Relaxed surfaces of CoNi4Zn4Ge2 (Immm)

Miller indices refer to the conventional cell with roughly a = 4.0 Å, b = 3.9 Å, c = 17.0 Å. A slab's termination, or an adsorbate's site, needn't be the most stable one. Unless it was free, the lattice is the bulk crystal's, which may come from another functional.

A (116) slab (5 Co, 10 Ge, 20 Ni and 20 Zn atoms), relaxed in RPBE:
55
Lattice="5.7247 0 0 -0.2585 12.4104 0 0 0 22.5175" pbc="T T F"
Ge 1.161 7.844 6.942
Ge 3.69 12.02 6.946
Zn 0.917 12.095 6.926
Zn 4.06 3.742 7.014
Zn 1.13 3.676 7.083
Zn 3.842 7.912 7.071
Co 2.304 9.971 7.085
Ni 5.353 1.562 7.335
Ni 2.527 5.76 7.306
Ni 5.463 5.928 7.346
Ni 2.694 1.684 7.385
Zn 3.916 9.889 8.886
Ge 1.026 9.902 9.01
Co 5.361 7.913 9.092
Ni 2.423 11.919 9.125
Ni 5.294 11.972 9.109
Ni 5.491 3.766 9.249
Zn 1.21 1.656 9.331
Ge 4.018 5.838 9.253
Zn 1.125 5.947 9.348
Zn 4.072 1.702 9.443
Ni 2.593 3.832 9.361
Ni 5.349 9.943 10.981
Ni 2.549 10.023 11.047
Zn 1.102 7.905 11.116
Ge 3.995 7.943 11.138
Zn 3.933 12.128 11.244
Co 2.604 5.936 11.259
Zn 1.016 12.154 11.274
Ge 1.213 3.929 11.379
Zn 4.105 3.967 11.401
Ni 2.659 1.849 11.471
Ni 5.583 1.929 11.537
Zn 1.136 10.17 13.074
Zn 4.082 5.925 13.169
Ni 2.615 8.04 13.157
Zn 3.998 10.216 13.187
Ge 1.19 6.034 13.265
Ni 5.441 8.106 13.269
Co 5.572 3.959 13.426
Ni 5.379 12.311 13.408
Ni 2.526 12.363 13.393
Ge 4.181 1.97 13.508
Zn 1.292 1.984 13.632
Ni 2.514 10.188 15.133
Ni 5.469 5.945 15.171
Ni 2.68 6.112 15.212
Ni -0.146 10.31 15.183
Co 2.904 1.901 15.433
Zn 1.366 3.96 15.447
Zn 4.077 8.196 15.435
Zn 1.148 8.13 15.503
Ge 4.047 4.028 15.575
Zn 4.032 12.187 15.591
Ge 1.259 12.263 15.571

A (116) slab with CO2H added as an adsorbate (1 C, 10 Co, 20 Ge, 1 H, 40 Ni, 2 O and 40 Zn atoms), relaxed in RPBE with the first 66 atoms held:
114
Lattice="11.4493 0 0 -0.2585 12.4104 0 0 0 22.5175" pbc="T T F"
Ge 1.161 7.844 5.692
Ge 6.885 7.844 5.692
Ge 3.69 12.02 5.696
Ge 9.415 12.02 5.696
Zn 0.917 12.095 5.676
Zn 6.642 12.095 5.676
Zn 1.13 3.676 5.833
Zn 4.06 3.742 5.764
Zn 6.855 3.676 5.833
Zn 9.785 3.742 5.764
Zn 3.842 7.912 5.821
Zn 9.566 7.912 5.821
Co 2.304 9.971 5.835
Co 8.028 9.971 5.835
Ni 5.353 1.562 6.085
Ni 11.078 1.562 6.085
Ni 2.694 1.684 6.135
Ni 8.419 1.684 6.135
Ni 2.527 5.76 6.056
Ni 8.252 5.76 6.056
Ni 5.463 5.928 6.096
Ni 11.188 5.928 6.096
Zn 3.916 9.889 7.636
Zn 9.64 9.889 7.636
Co 5.361 7.913 7.842
Co 11.085 7.913 7.842
Ge 1.026 9.902 7.76
Ge 6.751 9.902 7.76
Ni 2.423 11.919 7.875
Ni 8.148 11.919 7.875
Ni 5.294 11.972 7.859
Ni 11.019 11.972 7.859
Ni 5.491 3.766 7.999
Ni 11.215 3.766 7.999
Ge 4.018 5.838 8.003
Ge 9.743 5.838 8.003
Zn 1.21 1.656 8.081
Zn 6.934 1.656 8.081
Ni 2.593 3.832 8.111
Ni 8.317 3.832 8.111
Zn 1.125 5.947 8.098
Zn 6.85 5.947 8.098
Zn 4.072 1.702 8.193
Zn 9.797 1.702 8.193
Ni 5.349 9.943 9.731
Ni 11.074 9.943 9.731
Ni 2.549 10.023 9.797
Ni 8.274 10.023 9.797
Zn 1.102 7.905 9.866
Ge 3.995 7.943 9.888
Zn 6.827 7.905 9.866
Ge 9.719 7.943 9.888
Co 2.604 5.936 10.009
Co 8.328 5.936 10.009
Zn 3.933 12.128 9.994
Zn 9.658 12.128 9.994
Zn 1.016 12.154 10.024
Zn 6.741 12.154 10.024
Ge 1.213 3.929 10.129
Ge 6.938 3.929 10.129
Ni 2.659 1.849 10.221
Ni 8.383 1.849 10.221
Zn 4.105 3.967 10.151
Zn 9.83 3.967 10.151
Ni 5.583 1.929 10.287
Ni 11.308 1.929 10.287
Zn 1.132 10.185 11.816
Zn 6.868 10.175 11.811
Zn 4.098 5.943 11.905
Zn 9.808 5.926 11.917
Ni 2.607 8.041 11.915
Ni 8.346 8.039 11.904
Zn 3.996 10.211 11.934
Zn 9.724 10.217 11.921
Ge 1.172 6.035 11.998
Ge 6.918 6.034 12.007
Ni 5.45 8.111 12.024
Ni 11.167 8.113 12.023
Ni 8.255 12.362 12.133
Co 5.569 3.949 12.187
Co 11.293 3.956 12.172
Ni 5.355 12.309 12.213
Ni 11.1 12.318 12.152
Ni 2.567 12.39 12.214
Ge 4.182 1.965 12.277
Ge 9.905 1.972 12.257
Zn 1.3 1.993 12.373
Zn 7.016 1.973 12.379
Ni 11.191 5.942 13.922
Ni 5.491 5.956 13.918
Ni 2.646 6.123 13.942
Ni 2.498 10.185 13.866
Ni 8.259 10.159 13.869
Ni -0.177 10.277 13.921
Ni 5.608 10.26 13.909
Ni 8.409 6.096 13.961
Co 8.627 1.887 14.18
Zn 1.316 3.957 14.236
Zn 7.097 3.956 14.191
Ge 4.002 4.078 14.169
Zn 4.07 8.192 14.181
Zn 9.801 8.17 14.197
Co 2.86 1.943 14.285
Ge 9.774 4.017 14.324
Zn 1.135 8.132 14.264
Zn 6.889 8.109 14.26
Ge 1.204 12.237 14.27
Ge 7.011 12.223 14.297
Zn 9.757 12.176 14.337
Zn 4.075 12.075 14.483
C 3.358 1.605 16.076
O 4.206 0.684 16.307
O 2.896 2.294 17.145
H 3.313 1.907 17.948

A (116) slab with CO2H added as an adsorbate (1 C, 10 Co, 20 Ge, 1 H, 40 Ni, 2 O and 40 Zn atoms), relaxed in RPBE with the first 66 atoms held:
114
Lattice="11.4493 0 0 -0.2585 12.4104 0 0 0 22.5175" pbc="T T F"
Ge 1.161 7.844 5.692
Ge 6.885 7.844 5.692
Ge 3.69 12.02 5.696
Ge 9.415 12.02 5.696
Zn 0.917 12.095 5.676
Zn 6.642 12.095 5.676
Zn 1.13 3.676 5.833
Zn 4.06 3.742 5.764
Zn 6.855 3.676 5.833
Zn 9.785 3.742 5.764
Zn 3.842 7.912 5.821
Zn 9.566 7.912 5.821
Co 2.304 9.971 5.835
Co 8.028 9.971 5.835
Ni 5.353 1.562 6.085
Ni 11.078 1.562 6.085
Ni 2.694 1.684 6.135
Ni 8.419 1.684 6.135
Ni 2.527 5.76 6.056
Ni 8.252 5.76 6.056
Ni 5.463 5.928 6.096
Ni 11.188 5.928 6.096
Zn 3.916 9.889 7.636
Zn 9.64 9.889 7.636
Co 5.361 7.913 7.842
Co 11.085 7.913 7.842
Ge 1.026 9.902 7.76
Ge 6.751 9.902 7.76
Ni 2.423 11.919 7.875
Ni 8.148 11.919 7.875
Ni 5.294 11.972 7.859
Ni 11.019 11.972 7.859
Ni 5.491 3.766 7.999
Ni 11.215 3.766 7.999
Ge 4.018 5.838 8.003
Ge 9.743 5.838 8.003
Zn 1.21 1.656 8.081
Zn 6.934 1.656 8.081
Ni 2.593 3.832 8.111
Ni 8.317 3.832 8.111
Zn 1.125 5.947 8.098
Zn 6.85 5.947 8.098
Zn 4.072 1.702 8.193
Zn 9.797 1.702 8.193
Ni 5.349 9.943 9.731
Ni 11.074 9.943 9.731
Ni 2.549 10.023 9.797
Ni 8.274 10.023 9.797
Zn 1.102 7.905 9.866
Ge 3.995 7.943 9.888
Zn 6.827 7.905 9.866
Ge 9.719 7.943 9.888
Co 2.604 5.936 10.009
Co 8.328 5.936 10.009
Zn 3.933 12.128 9.994
Zn 9.658 12.128 9.994
Zn 1.016 12.154 10.024
Zn 6.741 12.154 10.024
Ge 1.213 3.929 10.129
Ge 6.938 3.929 10.129
Ni 2.659 1.849 10.221
Ni 8.383 1.849 10.221
Zn 4.105 3.967 10.151
Zn 9.83 3.967 10.151
Ni 5.583 1.929 10.287
Ni 11.308 1.929 10.287
Zn 1.125 10.179 11.818
Zn 6.866 10.172 11.819
Zn 4.099 5.946 11.902
Zn 9.794 5.917 11.912
Ni 2.609 8.039 11.915
Ni 8.335 8.037 11.902
Zn 3.993 10.219 11.93
Zn 9.714 10.224 11.92
Ge 1.16 6.038 11.989
Ge 6.907 6.024 11.988
Ni 5.447 8.114 12.018
Ni 11.15 8.112 12.021
Ni 8.255 12.368 12.142
Co 5.556 3.942 12.178
Co 11.315 3.965 12.23
Ni 5.389 12.305 12.157
Ni 11.109 12.333 12.156
Ni 2.515 12.394 12.151
Ge 4.177 1.946 12.3
Ge 9.913 1.976 12.258
Zn 1.329 2.028 12.439
Zn 7.018 1.979 12.372
Ni 5.509 5.962 13.909
Ni 11.164 5.967 13.905
Ni 2.622 6.085 13.915
Ni 2.502 10.11 13.866
Ni -0.207 10.24 13.92
Ni 8.246 10.17 13.878
Ni 5.588 10.264 13.923
Ni 8.37 6.091 13.953
Ge 3.997 4.063 14.086
Co 8.619 1.885 14.176
Zn 7.064 3.938 14.202
Zn 4.072 8.146 14.183
Zn 9.766 8.161 14.196
Ge 1.215 12.145 14.238
Co 2.891 1.797 14.331
Ge 9.732 4.03 14.279
Zn 1.115 8.1 14.271
Zn 6.877 8.119 14.269
Zn 4.015 12.08 14.302
Ge 6.976 12.237 14.31
Zn 9.748 12.165 14.331
Zn 1.241 3.943 14.437
O 2.765 1.9 16.285
O 1.148 3.504 16.449
C 1.967 2.662 16.924
H 2.005 2.567 18.027

A (116) slab with CO2H added as an adsorbate (1 C, 10 Co, 20 Ge, 1 H, 40 Ni, 2 O and 40 Zn atoms), relaxed in RPBE with the first 66 atoms held:
114
Lattice="11.4493 0 0 -0.2585 12.4104 0 0 0 22.5175" pbc="T T F"
Ge 1.161 7.844 5.692
Ge 6.885 7.844 5.692
Ge 3.69 12.02 5.696
Ge 9.415 12.02 5.696
Zn 0.917 12.095 5.676
Zn 6.642 12.095 5.676
Zn 1.13 3.676 5.833
Zn 4.06 3.742 5.764
Zn 6.855 3.676 5.833
Zn 9.785 3.742 5.764
Zn 3.842 7.912 5.821
Zn 9.566 7.912 5.821
Co 2.304 9.971 5.835
Co 8.028 9.971 5.835
Ni 5.353 1.562 6.085
Ni 11.078 1.562 6.085
Ni 2.694 1.684 6.135
Ni 8.419 1.684 6.135
Ni 2.527 5.76 6.056
Ni 8.252 5.76 6.056
Ni 5.463 5.928 6.096
Ni 11.188 5.928 6.096
Zn 3.916 9.889 7.636
Zn 9.64 9.889 7.636
Co 5.361 7.913 7.842
Co 11.085 7.913 7.842
Ge 1.026 9.902 7.76
Ge 6.751 9.902 7.76
Ni 2.423 11.919 7.875
Ni 8.148 11.919 7.875
Ni 5.294 11.972 7.859
Ni 11.019 11.972 7.859
Ni 5.491 3.766 7.999
Ni 11.215 3.766 7.999
Ge 4.018 5.838 8.003
Ge 9.743 5.838 8.003
Zn 1.21 1.656 8.081
Zn 6.934 1.656 8.081
Ni 2.593 3.832 8.111
Ni 8.317 3.832 8.111
Zn 1.125 5.947 8.098
Zn 6.85 5.947 8.098
Zn 4.072 1.702 8.193
Zn 9.797 1.702 8.193
Ni 5.349 9.943 9.731
Ni 11.074 9.943 9.731
Ni 2.549 10.023 9.797
Ni 8.274 10.023 9.797
Zn 1.102 7.905 9.866
Ge 3.995 7.943 9.888
Zn 6.827 7.905 9.866
Ge 9.719 7.943 9.888
Co 2.604 5.936 10.009
Co 8.328 5.936 10.009
Zn 3.933 12.128 9.994
Zn 9.658 12.128 9.994
Zn 1.016 12.154 10.024
Zn 6.741 12.154 10.024
Ge 1.213 3.929 10.129
Ge 6.938 3.929 10.129
Ni 2.659 1.849 10.221
Ni 8.383 1.849 10.221
Zn 4.105 3.967 10.151
Zn 9.83 3.967 10.151
Ni 5.583 1.929 10.287
Ni 11.308 1.929 10.287
Zn 1.121 10.175 11.812
Zn 6.875 10.176 11.823
Zn 9.814 5.927 11.909
Zn 4.113 5.957 11.882
Ni 2.611 8.041 11.923
Ni 8.347 8.044 11.902
Zn 3.995 10.218 11.939
Zn 9.718 10.224 11.918
Ge 1.17 6.042 11.992
Ge 6.93 6.025 11.985
Ni 5.454 8.124 12.007
Ni 11.155 8.113 12.017
Ni 2.508 12.378 12.144
Ni 8.251 12.37 12.148
Co 11.295 3.959 12.168
Ni 5.388 12.307 12.154
Ni 11.1 12.322 12.151
Ge 4.171 1.943 12.278
Ge 9.909 1.975 12.26
Co 5.534 3.937 12.252
Zn 1.313 1.997 12.416
Zn 7.017 1.983 12.382
Ni 11.191 5.943 13.917
Ni 5.506 6.014 13.866
Ni 8.416 6.112 13.945
Ni 2.673 6.15 13.936
Ni 2.475 10.138 13.865
Ni 8.27 10.195 13.883
Ni -0.195 10.268 13.917
Ni 5.616 10.298 13.931
Co 8.634 1.897 14.186
Zn 1.365 3.979 14.168
Zn 7.133 3.977 14.161
Zn 6.907 8.144 14.243
Zn 4.095 8.213 14.179
Zn 9.793 8.18 14.198
Co 2.923 1.854 14.285
Ge 9.792 4.019 14.331
Ge 4.009 4.112 14.267
Zn 1.113 8.112 14.269
Zn 4 12.078 14.274
Ge 1.21 12.2 14.268
Zn 9.767 12.195 14.344
Ge 6.994 12.257 14.326
O 3.362 1.803 16.21
O 4.56 3.746 16.274
C 4.06 2.691 16.791
H 4.257 2.536 17.868

A (101) slab (3 Co, 6 Ge, 12 Ni and 12 Zn atoms), relaxed in RPBE:
33
Lattice="3.9865 0 0 1.9933 9.1962 0 0 0 25.4337" pbc="T T F"
Zn 1.993 7.097 7.015
Zn 1.993 4.316 7.692
Ni 3.987 5.787 7.741
Ge 1.993 1.495 8.169
Ni 3.987 2.83 8.261
Co 3.987 0.106 8.508
Ge 3.987 7.9 8.924
Ni 1.993 6.451 9.466
Zn 3.987 4.761 9.921
Ni 1.993 3.284 10.161
Zn 3.987 1.744 10.411
Zn 1.993 8.439 10.892
Ni 3.987 6.867 11.313
Zn 1.993 5.306 11.767
Ni 3.987 3.614 12.206
Ge 1.993 2.284 12.455
Co 3.987 0.918 12.717
Ge 3.987 8.747 12.979
Ni 1.993 7.417 13.228
Zn 3.987 5.725 13.667
Ni 1.993 4.165 14.121
Zn 3.987 2.592 14.542
Zn 3.987 0.091 15.022
Ni 3.987 7.748 15.273
Zn 1.993 6.27 15.512
Ni 3.987 4.581 15.967
Ge 1.993 3.132 16.51
Co 3.987 1.729 16.925
Ni 1.993 8.201 17.173
Ge 1.993 0.34 17.265
Ni 1.993 5.245 17.693
Zn 3.987 6.716 17.741
Zn 3.987 3.935 18.419

A (101) slab with CO2H added as an adsorbate (1 C, 6 Co, 12 Ge, 1 H, 24 Ni, 2 O and 24 Zn atoms), relaxed in RPBE with the first 34 atoms held:
70
Lattice="7.9731 0 0 1.9933 9.1962 0 0 0 25.4337" pbc="T T F"
Zn 1.993 7.097 5.765
Zn 5.98 7.097 5.765
Zn 1.993 4.316 6.442
Zn 5.98 4.316 6.442
Ni 3.987 5.787 6.491
Ni 7.973 5.787 6.491
Ge 1.993 1.495 6.919
Ge 5.98 1.495 6.919
Ni 3.987 2.83 7.011
Ni 7.973 2.83 7.011
Co 3.987 0.106 7.258
Co 7.973 0.106 7.258
Ge 3.987 7.9 7.674
Ge 7.973 7.9 7.674
Ni 1.993 6.451 8.216
Ni 5.98 6.451 8.216
Zn 3.987 4.761 8.671
Zn 7.973 4.761 8.671
Ni 1.993 3.284 8.911
Ni 5.98 3.284 8.911
Zn 3.987 1.744 9.161
Zn 7.973 1.744 9.161
Zn 1.993 8.439 9.642
Zn 5.98 8.439 9.642
Ni 3.987 6.867 10.063
Ni 7.973 6.867 10.063
Zn 1.993 5.306 10.517
Zn 5.98 5.306 10.517
Ni 3.987 3.614 10.956
Ni 7.973 3.614 10.956
Ge 1.993 2.284 11.205
Ge 5.98 2.284 11.205
Co 3.987 0.918 11.467
Co 7.973 0.918 11.467
Ge 7.976 8.748 11.725
Ge 3.986 8.754 11.717
Ni 1.998 7.417 11.95
Ni 5.977 7.437 11.968
Zn 3.985 5.692 12.422
Zn 7.975 5.71 12.384
Ni 2.002 4.138 12.882
Ni 5.973 4.121 12.873
Zn 7.979 2.599 13.314
Zn 3.983 2.581 13.36
Zn 3.999 0.11 13.787
Zn 7.961 0.079 13.754
Ni 3.995 7.746 13.982
Ni 7.966 7.71 13.99
Zn 5.964 6.239 14.173
Zn 2.01 6.273 14.198
Ni 7.974 4.636 14.678
Ni 3.989 4.549 14.818
Ge 2.006 3.167 15.349
Ge 5.971 3.171 15.358
Co 7.977 1.724 15.658
Ge 1.977 0.291 15.9
Ge 6.002 0.297 15.899
Co 3.99 1.607 15.925
Ni 5.986 8.072 15.855
Ni 1.993 8.159 15.896
Ni 1.965 5.352 16.386
Ni 6.014 5.371 16.388
Zn 3.978 6.775 16.545
Zn 7.987 6.779 16.587
Zn 7.971 4.011 17.135
Zn 3.994 4.317 17.362
C 3.989 1.697 17.867
H 5.967 9.005 18.048
O 3.975 0.593 18.648
O 3.999 2.763 18.563

A (101) slab with CO2H added as an adsorbate (1 C, 6 Co, 12 Ge, 1 H, 24 Ni, 2 O and 24 Zn atoms), relaxed in RPBE with the first 34 atoms held:
70
Lattice="7.9731 0 0 1.9933 9.1962 0 0 0 25.4337" pbc="T T F"
Zn 1.993 7.097 5.765
Zn 5.98 7.097 5.765
Zn 1.993 4.316 6.442
Zn 5.98 4.316 6.442
Ni 3.987 5.787 6.491
Ni 7.973 5.787 6.491
Ge 1.993 1.495 6.919
Ge 5.98 1.495 6.919
Ni 3.987 2.83 7.011
Ni 7.973 2.83 7.011
Co 3.987 0.106 7.258
Co 7.973 0.106 7.258
Ge 3.987 7.9 7.674
Ge 7.973 7.9 7.674
Ni 1.993 6.451 8.216
Ni 5.98 6.451 8.216
Zn 3.987 4.761 8.671
Zn 7.973 4.761 8.671
Ni 1.993 3.284 8.911
Ni 5.98 3.284 8.911
Zn 3.987 1.744 9.161
Zn 7.973 1.744 9.161
Zn 1.993 8.439 9.642
Zn 5.98 8.439 9.642
Ni 3.987 6.867 10.063
Ni 7.973 6.867 10.063
Zn 1.993 5.306 10.517
Zn 5.98 5.306 10.517
Ni 3.987 3.614 10.956
Ni 7.973 3.614 10.956
Ge 1.993 2.284 11.205
Ge 5.98 2.284 11.205
Co 3.987 0.918 11.467
Co 7.973 0.918 11.467
Ge 3.983 8.742 11.726
Ge 7.98 8.745 11.722
Ni 1.992 7.396 12.013
Ni 5.985 7.419 11.962
Zn 3.981 5.726 12.411
Zn 7.983 5.708 12.448
Ni 1.997 4.176 12.87
Ni 5.975 4.167 12.888
Zn 3.969 2.591 13.292
Zn 7.989 2.611 13.283
Zn 3.983 0.078 13.766
Zn 7.985 0.104 13.758
Ni 3.968 7.736 14.01
Ni 8.002 7.759 14.006
Zn 5.994 6.293 14.22
Zn 1.987 6.233 14.371
Ni 3.95 4.6 14.701
Ni 8.008 4.52 14.819
Ge 5.971 3.116 15.23
Ge 2.007 3.146 15.304
Co 3.982 1.711 15.67
Co 7.989 1.735 15.654
Ni 6.009 8.198 15.919
Ni 2.003 8.253 15.912
Ge 2.012 0.352 16.011
Ge 5.987 0.366 16.016
Ni 5.973 5.257 16.358
Zn 4.01 6.732 16.446
Zn 8 6.674 16.407
Ni 2.075 5.223 16.69
Zn 4.092 3.871 17.129
Zn 7.776 3.803 17.235
C 1.731 4.948 18.553
O 8.766 4.194 18.982
O 2.462 5.566 19.518
H 2.071 5.31 20.384

A (101) slab with CO2H added as an adsorbate (1 C, 6 Co, 12 Ge, 1 H, 24 Ni, 2 O and 24 Zn atoms), relaxed in RPBE with the first 34 atoms held:
70
Lattice="7.9731 0 0 1.9933 9.1962 0 0 0 25.4337" pbc="T T F"
Zn 1.993 7.097 5.765
Zn 5.98 7.097 5.765
Zn 1.993 4.316 6.442
Zn 5.98 4.316 6.442
Ni 3.987 5.787 6.491
Ni 7.973 5.787 6.491
Ge 1.993 1.495 6.919
Ge 5.98 1.495 6.919
Ni 3.987 2.83 7.011
Ni 7.973 2.83 7.011
Co 3.987 0.106 7.258
Co 7.973 0.106 7.258
Ge 3.987 7.9 7.674
Ge 7.973 7.9 7.674
Ni 1.993 6.451 8.216
Ni 5.98 6.451 8.216
Zn 3.987 4.761 8.671
Zn 7.973 4.761 8.671
Ni 1.993 3.284 8.911
Ni 5.98 3.284 8.911
Zn 3.987 1.744 9.161
Zn 7.973 1.744 9.161
Zn 1.993 8.439 9.642
Zn 5.98 8.439 9.642
Ni 3.987 6.867 10.063
Ni 7.973 6.867 10.063
Zn 1.993 5.306 10.517
Zn 5.98 5.306 10.517
Ni 3.987 3.614 10.956
Ni 7.973 3.614 10.956
Ge 1.993 2.284 11.205
Ge 5.98 2.284 11.205
Co 3.987 0.918 11.467
Co 7.973 0.918 11.467
Ge 3.992 8.745 11.72
Ge 7.97 8.745 11.721
Ni 1.995 7.421 11.945
Ni 5.981 7.406 11.987
Zn 3.997 5.695 12.449
Zn 7.963 5.698 12.449
Ni 1.991 4.149 12.876
Ni 5.983 4.159 12.9
Zn 3.993 2.612 13.295
Zn 7.968 2.601 13.298
Zn 3.983 0.1 13.759
Zn 7.975 0.079 13.762
Ni 4.001 7.748 14
Ni 7.958 7.755 14
Zn 1.991 6.292 14.167
Zn 5.982 6.251 14.295
Ni 4 4.509 14.857
Ni 7.96 4.504 14.855
Ge 5.981 3.099 15.346
Ge 1.992 3.154 15.27
Co 3.971 1.718 15.643
Co 7.985 1.697 15.643
Ni 1.992 8.162 15.904
Ni 5.983 8.226 15.905
Ge 1.983 0.32 15.993
Ge 5.991 0.325 15.997
Ni 1.993 5.397 16.323
Ni 5.98 5.2 16.479
Zn 4.035 6.737 16.485
Zn 7.924 6.735 16.486
Zn 3.858 4.091 17.355
Zn 8.1 4.09 17.354
O 0.839 3.352 19.085
O 3.146 3.356 19.087
C 1.992 3.146 19.577
H 1.992 2.713 20.599

A (101) slab with CO2H added as an adsorbate (1 C, 6 Co, 12 Ge, 1 H, 24 Ni, 2 O and 24 Zn atoms), relaxed in RPBE with the first 34 atoms held:
70
Lattice="7.9731 0 0 1.9933 9.1962 0 0 0 25.4337" pbc="T T F"
Zn 1.993 7.097 5.765
Zn 5.98 7.097 5.765
Zn 1.993 4.316 6.442
Zn 5.98 4.316 6.442
Ni 3.987 5.787 6.491
Ni 7.973 5.787 6.491
Ge 1.993 1.495 6.919
Ge 5.98 1.495 6.919
Ni 3.987 2.83 7.011
Ni 7.973 2.83 7.011
Co 3.987 0.106 7.258
Co 7.973 0.106 7.258
Ge 3.987 7.9 7.674
Ge 7.973 7.9 7.674
Ni 1.993 6.451 8.216
Ni 5.98 6.451 8.216
Zn 3.987 4.761 8.671
Zn 7.973 4.761 8.671
Ni 1.993 3.284 8.911
Ni 5.98 3.284 8.911
Zn 3.987 1.744 9.161
Zn 7.973 1.744 9.161
Zn 1.993 8.439 9.642
Zn 5.98 8.439 9.642
Ni 3.987 6.867 10.063
Ni 7.973 6.867 10.063
Zn 1.993 5.306 10.517
Zn 5.98 5.306 10.517
Ni 3.987 3.614 10.956
Ni 7.973 3.614 10.956
Ge 1.993 2.284 11.205
Ge 5.98 2.284 11.205
Co 3.987 0.918 11.467
Co 7.973 0.918 11.467
Ge 3.981 8.745 11.714
Ge 7.98 8.742 11.718
Ni 1.993 7.394 12.023
Ni 5.98 7.42 11.959
Zn 3.979 5.715 12.434
Zn 7.981 5.709 12.451
Ni 1.998 4.175 12.871
Ni 5.978 4.17 12.892
Zn 3.976 2.597 13.287
Zn 7.99 2.614 13.279
Zn 3.984 0.089 13.764
Zn 7.968 0.108 13.764
Ni 3.964 7.758 13.992
Ni 7.988 7.762 14.005
Zn 5.981 6.297 14.215
Zn 1.986 6.237 14.372
Ni 7.995 4.523 14.827
Ni 3.973 4.552 14.769
Ge 5.99 3.117 15.232
Ge 2.001 3.126 15.255
Co 7.983 1.742 15.646
Co 3.989 1.729 15.677
Ni 5.985 8.198 15.907
Ni 1.997 8.257 15.92
Ge 2.005 0.353 16.006
Ge 5.977 0.352 16.026
Ni 5.966 5.29 16.372
Zn 3.966 6.71 16.405
Zn 7.991 6.706 16.43
Ni 1.987 5.163 16.579
Zn 4.174 3.845 17.2
Zn 7.793 3.98 17.291
O 2.496 4.473 18.567
O 8.492 3.499 19.133
C 1.724 3.816 19.353
H 2.156 3.502 20.322
